Relaxed surfaces of ReSTe (F-43m)

Miller indices refer to the conventional cell with roughly a = 10.0 Å. A slab's termination, or an adsorbate's site, needn't be the most stable one. Unless it was free, the lattice is the bulk crystal's, which may come from another functional.

A (100) slab (12 Re, 12 S and 12 Te atoms), relaxed in r2SCAN+rVV10:
36
Lattice="7.1261 0 0 0 7.1261 0 0 0 27.206" pbc="T T F"
Te 3.563 1.578 7.003
Te 3.563 5.549 7.003
S 0 1.798 7.249
S 0 5.328 7.249
Re 1.404 0 7.678
Re 5.722 0 7.678
Re 0 1.4 9.585
Re 0 5.727 9.585
Te 1.761 3.563 9.834
Te 5.365 3.563 9.834
S 1.84 0 9.901
S 5.286 0 9.901
S 3.563 1.721 12.292
Te 0 1.824 12.343
Te 0 5.302 12.343
S 3.563 5.405 12.292
Re 2.177 3.563 12.627
Re 4.949 3.563 12.627
Re 3.563 2.177 14.579
Re 3.563 4.949 14.579
Te 1.824 0 14.863
Te 5.302 0 14.863
S 1.721 3.563 14.914
S 5.405 3.563 14.914
S 0 1.84 17.305
S 0 5.286 17.305
Te 3.563 1.761 17.372
Te 3.563 5.365 17.372
Re 1.4 0 17.621
Re 5.727 0 17.621
Re 0 1.404 19.528
Re 0 5.722 19.528
S 1.798 0 19.957
S 5.328 0 19.957
Te 1.578 3.563 20.203
Te 5.549 3.563 20.203

A (111) slab (8 Re, 8 S and 8 Te atoms), relaxed in r2SCAN+rVV10 with the first 9 atoms held:
24
Lattice="7.1261 0 0 -3.5631 6.1714 0 0 0 24.2986" pbc="T T F"
Te 0 0 10.208
S 3.563 0.072 10.272
S 1.844 3.05 10.272
S 5.282 3.05 10.272
Re 0 4.114 11.22
S 3.563 2.057 13.078
Te 0 2.093 13.168
Te -1.751 5.125 13.168
Te 1.751 5.125 13.168
S 0 4.114 7.244
Te 1.743 1.006 7.334
Te 5.383 1.006 7.334
Te 3.563 4.159 7.334
Re 0 2.516 8.948
Re -1.384 4.913 8.948
Re 1.384 4.913 8.948
Re 3.563 0.446 14.768
Re 2.168 2.863 14.768
Re 4.958 2.863 14.768
Te 0 4.114 16.099
S 1.724 0.996 16.158
S 5.402 0.996 16.158
S 3.563 4.18 16.158
Re 3.563 2.057 16.905

A (311) slab (16 Re, 16 S and 16 Te atoms), relaxed in r2SCAN+rVV10 with the first 19 atoms held:
48
Lattice="7.1261 0 0 -3.5631 11.8174 0 0 0 27.0826" pbc="T T F"
Re -1.389 9.013 11.376
Re 1.389 9.013 11.376
Te 1.751 4.825 11.904
Te 5.375 4.825 11.904
Te 3.563 10.725 11.852
S 0 10.819 11.871
Re 0 6.919 12.561
S 3.563 2.111 13.337
Te 0 2.186 13.397
S -1.844 8.038 13.444
S 1.844 8.038 13.444
Re 0 9.432 13.745
Re 2.174 3.642 14.415
Re 4.952 3.642 14.415
Te 0 5.353 14.891
S 3.563 5.447 14.91
Te -1.751 11.271 14.943
Te 1.751 11.271 14.943
Re 3.563 1.547 15.599
S -0.013 1.008 7.277
Te 3.547 0.838 7.59
Te 3.555 4.014 8.074
Re 1.393 2.418 8.453
Re 5.708 2.414 8.462
S -0.012 4.265 8.723
Te 1.899 10.125 8.841
Te -1.86 10.163 8.833
Re -0.002 0.39 9.585
S 0 7.481 10.292
Te 3.566 7.559 10.343
S 5.296 1.55 10.505
S 1.825 1.558 10.496
Re -0.004 2.96 10.728
S 3.563 8.573 16.289
Te -0.001 8.607 16.427
S 1.738 2.692 16.518
S 5.388 2.692 16.519
Re 3.563 4.1 16.735
Re -2.168 10.077 17.418
Re 2.167 10.077 17.417
Te 0 11.805 17.992
S -0.001 0.039 18.108
Te 1.943 5.739 18.186
Te 5.181 5.737 18.192
Re 3.564 7.889 18.454
S -1.728 8.944 19.477
S 1.729 8.944 19.477
Re 3.564 10.224 19.687

A (311) slab (16 Re, 16 S and 16 Te atoms), relaxed in r2SCAN+rVV10 with the first 19 atoms held:
48
Lattice="7.1261 0 0 -3.5631 11.8174 0 0 0 27.0826" pbc="T T F"
Re -1.389 9.013 11.376
Re 1.389 9.013 11.376
Te 1.751 4.825 11.904
Te 5.375 4.825 11.904
Te 3.563 10.725 11.852
S 0 10.819 11.871
Re 0 6.919 12.561
S 3.563 2.111 13.337
Te 0 2.186 13.397
S -1.844 8.038 13.444
S 1.844 8.038 13.444
Re 0 9.432 13.745
Re 2.174 3.642 14.415
Re 4.952 3.642 14.415
Te 0 5.353 14.891
S 3.563 5.447 14.91
Te -1.751 11.271 14.943
Te 1.751 11.271 14.943
Re 3.563 1.547 15.599
S -0.023 1.032 7.26
Te 3.519 1.179 7.293
Re 1.379 2.485 8.411
Re 5.69 2.46 8.426
Te 3.547 4.169 8.358
S -0.041 4.296 8.757
Te -1.614 10.261 8.84
Te 1.855 10.081 8.873
Re 0.01 0.396 9.546
Te 3.566 7.758 10.141
S -0.002 7.477 10.296
S 5.291 1.533 10.448
S 1.824 1.574 10.432
Re -0.014 2.962 10.726
S 3.563 8.576 16.284
Te -0.001 8.605 16.426
S 1.738 2.69 16.519
S 5.389 2.69 16.519
Re 3.563 4.099 16.735
Re -2.165 10.076 17.415
Re 2.164 10.075 17.415
Te 0 11.803 17.991
S -0.001 0.044 18.093
Te 1.946 5.741 18.184
Te 5.18 5.742 18.183
Re 3.563 7.895 18.447
S 1.734 8.95 19.488
S -1.735 8.95 19.488
Re 3.563 10.242 19.679

A (211) slab (20 Re, 20 S and 20 Te atoms), relaxed in r2SCAN+rVV10 with the first 27 atoms held:
60
Lattice="7.1261 0 0 0 17.4554 0 0 0 26.4822" pbc="T T F"
Re 0 3.476 10.994
S 0 7.975 11.374
Te 3.563 8.038 11.447
Re 3.563 12.845 11.447
Te 0 16.716 11.411
S 3.563 16.805 11.447
Te 1.751 5.079 12.493
Te 5.375 5.079 12.493
S 1.719 13.793 12.511
S 5.407 13.793 12.511
Re 1.389 9.295 12.702
Re 5.737 9.295 12.702
Re 3.563 15.113 13.051
S 3.563 2.156 13.431
Te 0 2.22 13.504
Re 0 7.026 13.504
Te 3.563 10.897 13.468
S 0 10.986 13.504
S 1.844 7.975 14.569
S 5.282 7.975 14.569
Te 1.812 16.716 14.55
Te 5.314 16.716 14.55
Re 2.174 3.476 14.759
Re 4.952 3.476 14.759
Re 0 9.295 15.108
Te 0 5.079 15.525
S 0 13.793 15.489
S 0 2.132 7.274
Te 3.563 2.035 7.477
Te 1.624 16.598 8.353
Te 5.502 16.598 8.353
Re 1.407 3.335 8.663
Re 5.719 3.335 8.663
Te 3.563 5 8.672
S 0 5.105 9.257
S 3.563 13.781 9.302
Re 0 1.129 9.435
Te 0 13.631 9.502
Te 1.892 10.901 10.403
Te 5.235 10.901 10.403
S 1.825 2.117 10.518
S 5.301 2.117 10.518
Re 2.177 15.09 10.644
Re 4.95 15.09 10.644
Re 3.563 1.192 15.558
S 3.563 5.192 15.624
Te 3.563 13.841 15.56
S 1.73 2.174 16.678
S 5.397 2.174 16.678
Te 1.611 10.678 16.815
Te 5.515 10.678 16.815
Re 1.394 15.107 16.812
Re 5.732 15.107 16.812
Re 3.563 3.436 17.033
Re 0 12.758 17.484
Te 3.563 16.718 17.654
S 0 16.741 17.797
S 1.838 13.646 18.657
S 5.288 13.646 18.657
Re 0 14.868 19.08

A (211) slab (20 Re, 20 S and 20 Te atoms), relaxed in r2SCAN+rVV10 with the first 27 atoms held:
60
Lattice="7.1261 0 0 0 17.4554 0 0 0 26.4822" pbc="T T F"
Re 0 3.476 10.994
S 0 7.975 11.374
Te 3.563 8.038 11.447
Re 3.563 12.845 11.447
Te 0 16.716 11.411
S 3.563 16.805 11.447
Te 1.751 5.079 12.493
Te 5.375 5.079 12.493
S 1.719 13.793 12.511
S 5.407 13.793 12.511
Re 1.389 9.295 12.702
Re 5.737 9.295 12.702
Re 3.563 15.113 13.051
S 3.563 2.156 13.431
Te 0 2.22 13.504
Re 0 7.026 13.504
Te 3.563 10.897 13.468
S 0 10.986 13.504
S 1.844 7.975 14.569
S 5.282 7.975 14.569
Te 1.812 16.716 14.55
Te 5.314 16.716 14.55
Re 2.174 3.476 14.759
Re 4.952 3.476 14.759
Re 0 9.295 15.108
Te 0 5.079 15.525
S 0 13.793 15.489
S 0 2.147 7.258
Te 3.563 2.308 7.301
Te 1.786 16.667 8.37
Te 5.34 16.667 8.37
Re 1.407 3.377 8.638
Re 5.719 3.377 8.638
Te 3.563 5.059 8.869
S 0 5.119 9.281
S 3.563 13.777 9.309
Te 0 13.926 9.332
Re 0 1.14 9.404
Te 1.825 10.895 10.422
Te 5.301 10.895 10.422
S 1.829 2.13 10.476
S 5.297 2.13 10.476
Re 2.184 15.103 10.648
Re 4.942 15.103 10.648
Re 3.563 1.192 15.559
S 3.563 5.187 15.634
Te 3.563 13.834 15.56
S 1.727 2.174 16.68
S 5.399 2.174 16.68
Te 1.612 10.678 16.816
Te 5.514 10.678 16.816
Re 1.398 15.105 16.811
Re 5.728 15.105 16.811
Re 3.563 3.43 17.038
Re 0 12.758 17.48
Te 3.563 16.715 17.652
S 0 16.748 17.784
S 1.831 13.647 18.664
S 5.295 13.647 18.664
Re 0 14.885 19.075
